Relaxed crystal structures

Ca2Ni2Zn15 (R-3m), relaxed in r2SCAN:
{"group": "R-3m", "cell": {"a": 8.842, "c": 12.854}, "sites": [["Ca", "6c", 0, 0, 0.3362], ["Ni", "6c", 0, 0, 0.098], ["Zn", "9d", 0.5, 0, 0.5], ["Zn", "18f", 0.2839, 0, 0], ["Zn", "18h", 0.5015, 0.4985, 0.1525]]}

Ca2Ni4Zn13 (R3m), relaxed in r2SCAN:
{"group": "R3m", "cell": {"a": 8.753, "c": 12.67}, "sites": [["Ca", "3a", 0, 0, 0.341], ["Ca", "3a", 0, 0, 0.6643], ["Ni", "3a", 0, 0, 0.1054], ["Zn", "3a", 0, 0, 0.9064], ["Ni", "9b", 0.4987, 0.5013, 0.5104], ["Zn", "18c", 0.2883, 0.0005, 0.0108], ["Zn", "9b", 0.5038, 0.4962, 0.1588], ["Zn", "9b", 0.4901, 0.5099, 0.8571]]}
